Relaxed surfaces of Cd5Te4S (R3m)

Miller indices refer to the conventional cell with roughly a = 4.6 Å, c = 56.2 Å. A slab's termination, or an adsorbate's site, needn't be the most stable one. Unless it was free, the lattice is the bulk crystal's, which may come from another functional.

A (11-20) slab (25 Cd, 5 S and 20 Te atoms), relaxed in r2SCAN+rVV10:
50
Lattice="7.8178 0 0 2.6059 18.4516 0 0 0 23.4072" pbc="T T F"
Te 7.779 7.945 6.824
Te 5.129 11.744 6.819
Te 2.572 4.073 6.855
Te 2.521 15.667 6.898
S 5.314 0.629 7.568
Cd 2.312 6.721 7.63
Cd 7.511 10.583 7.619
Cd 4.845 14.375 7.632
Cd 4.943 3.055 7.777
Cd 10.181 18.162 8.09
Cd 4.027 10.881 9.248
Cd 1.505 3.269 9.33
Cd 6.704 7.169 9.295
Cd 9.201 14.712 9.274
Te 4.015 8.041 9.379
Te 9.2 11.875 9.392
Te 6.712 4.337 9.454
Te 6.529 15.598 9.455
S 1.454 0.725 9.648
Cd 6.583 18.429 9.607
Cd 0.061 0.026 11.704
S 5.341 0.716 11.704
Cd 5.394 3.275 11.704
Te 2.744 4.247 11.704
Cd 2.75 7.085 11.704
Te 7.918 8.08 11.704
Cd 7.916 10.916 11.704
Te 5.212 11.74 11.704
Cd 5.212 14.56 11.704
Te 2.585 15.623 11.704
S 1.454 0.725 13.76
Cd 6.583 18.429 13.8
Te 6.712 4.337 13.953
Te 4.015 8.041 14.028
Te 9.2 11.875 14.016
Te 6.529 15.598 13.952
Cd 1.505 3.269 14.077
Cd 6.704 7.169 14.112
Cd 9.201 14.712 14.133
Cd 4.027 10.881 14.16
Cd 10.181 18.162 15.318
Cd 4.943 3.055 15.63
S 5.314 0.629 15.839
Cd 2.312 6.721 15.777
Cd 7.511 10.583 15.788
Cd 4.845 14.375 15.775
Te 2.521 15.667 16.509
Te 2.572 4.073 16.552
Te 7.779 7.945 16.583
Te 5.129 11.744 16.589

A (0 1 -1 20) slab (25 Cd, 5 S and 20 Te atoms), relaxed in r2SCAN+rVV10 with the first 10 atoms held:
50
Lattice="4.5136 0 0 0 31.9303 0 0 0 23.874" pbc="T T F"
Cd 0 6.093 11.708
Te 2.257 7.745 11.786
Cd 0 12.559 11.82
S 2.257 1.439 11.898
Te 2.257 14.211 11.898
Cd 0 19.026 11.934
Te 2.257 20.677 12.012
Cd 0 25.492 12.047
Te 2.257 27.14 12.12
Cd 0 0.032 12.166
Te 2.257 14.43 7
Te 2.257 20.932 7.094
Te 2.257 27.37 7.183
Te 2.257 1.875 7.277
S 2.257 7.305 7.634
Cd 0 13.053 7.771
Cd 0 19.565 7.875
Cd 0 26.019 7.985
Cd 0 0.512 8.069
Cd 0 6.321 8.227
Cd 2.257 9.181 9.312
Te 0 10.883 9.475
Cd 2.257 15.733 9.479
Te 0 17.43 9.624
Cd 2.257 22.195 9.597
Cd 2.257 28.633 9.689
Cd 2.257 3.039 9.84
S 0 4.379 9.841
Te 0 23.894 9.753
Te 0 30.336 9.856
Te 0 4.47 14.023
Cd 2.257 2.779 14.092
Te 0 10.866 14.074
S 0 30.311 14.123
Te 0 17.345 14.203
Cd 2.257 9.167 14.258
Cd 2.257 28.997 14.279
Cd 2.257 15.662 14.384
Cd 2.257 22.269 14.437
Te 0 23.989 14.436
Cd 0 26.447 15.816
Cd 0 0.174 15.851
Cd 0 6.508 15.873
Cd 0 12.917 15.916
Cd 0 19.458 15.983
S 2.257 27.495 16.304
Te 2.257 1.513 16.62
Te 2.257 7.844 16.722
Te 2.257 14.239 16.787
Te 2.257 20.787 16.824

A (11-23) slab (25 Cd, 5 S and 20 Te atoms), relaxed in r2SCAN+rVV10 with the first 18 atoms held:
50
Lattice="7.8178 0 0 -1.303 18.5891 0 0 0 25.2392" pbc="T T F"
Cd 5.212 2.563 10.74
Te 2.606 3.573 10.864
Cd 2.606 6.363 11.205
Te 0 7.373 11.329
Cd 0 10.164 11.67
Te 5.212 11.174 11.794
Cd 5.212 13.965 12.135
Te 2.606 14.97 12.258
Cd 2.606 17.773 12.601
S 0 18.363 12.673
Cd 1.303 2.289 12.981
Te 6.515 3.299 13.104
Cd 6.515 6.089 13.445
Te 3.909 7.099 13.569
Cd 3.909 9.89 13.91
Te 1.303 10.9 14.034
Cd 1.303 13.691 14.375
Te 6.515 14.696 14.498
Te 4.916 11.608 6.966
Te 2.343 15.522 7.445
Cd -0.535 11.551 8.099
Cd 4.627 14.172 8.07
Te 6.269 3.679 8.34
S 1.259 0.187 8.501
Te 3.736 7.448 8.805
Cd 2.22 17.871 8.943
Cd 0.839 2.564 9.024
Cd 4.184 10.101 9.368
Cd 6.109 6.196 9.467
Te 1.572 11.467 9.678
Cd 1.394 14.339 9.814
Te 6.477 15.101 9.91
Cd 6.501 17.907 10.503
S 5.264 0.01 10.585
Cd 6.443 17.522 14.742
S 3.94 18.239 14.725
Te 2.659 3.27 15.256
Cd 5.226 2.145 15.412
Cd -0.51 9.462 15.655
Te -0.001 6.744 15.859
Cd 2.781 6.094 16.029
Cd 4.763 13.168 16.025
Cd 2.235 17.002 16.127
Te 4.915 10.466 16.503
Cd 0.974 1.793 16.837
S 0.022 17.925 16.779
Te 2.423 14.355 16.876
Cd 5.974 5.314 17.553
Te 6.401 2.582 17.896
Te 3.867 6.721 18.408

A (11-26) slab (25 Cd, 5 S and 20 Te atoms), relaxed in r2SCAN+rVV10 with the first 18 atoms held:
50
Lattice="7.8178 0 0 2.6059 18.9956 0 0 0 25.0455" pbc="T T F"
Cd 7.818 8.338 10.665
Te 5.212 9.326 10.906
Cd 1.303 0.363 11.037
Te 6.515 1.352 11.279
Cd 5.212 12.057 11.574
Te 2.606 13.04 11.815
Cd 6.515 4.082 11.947
Te 3.909 5.071 12.189
Cd 2.606 15.784 12.486
S 7.818 16.361 12.627
Cd 3.909 7.802 12.857
Te 1.303 8.79 13.099
Cd 7.818 18.822 13.229
Te 2.606 0.816 13.471
Cd 9.121 11.521 13.766
Te 6.515 12.504 14.007
Cd 2.606 3.546 14.139
Te 7.818 4.534 14.381
Te 2.281 14.12 7.124
Te 3.606 6.086 7.477
Cd 4.685 13.845 8.124
Te 8.874 9.727 8.377
Cd 6 5.782 8.487
S 7.62 17.27 8.51
Te 2.342 1.752 8.738
Cd 9.848 16.312 8.891
Cd 3.406 8.466 8.978
Cd 4.72 0.582 9.35
Cd 9.415 12.288 9.281
Cd 2.889 4.294 9.673
Te 6.747 13.471 9.703
Te 8.069 5.561 10.086
Cd 6.458 16.216 10.507
S 3.887 16.834 10.498
Cd 6.444 15.284 14.614
S 3.972 16.038 14.593
Cd 7.974 7.306 15.347
Te 5.228 8.111 15.299
Cd 4.731 10.846 15.421
Te 6.545 0.262 15.66
Cd 6.021 2.975 15.817
Cd 4.065 18.433 15.752
Cd 2.336 14.61 15.884
Te 2.393 11.884 16.348
S 7.899 15.353 16.623
Te 3.61 3.766 16.766
Cd 3.326 6.518 16.778
Cd 7.3 17.706 17.158
Te 1.26 7.928 17.721
Te 5.042 18.586 18.249
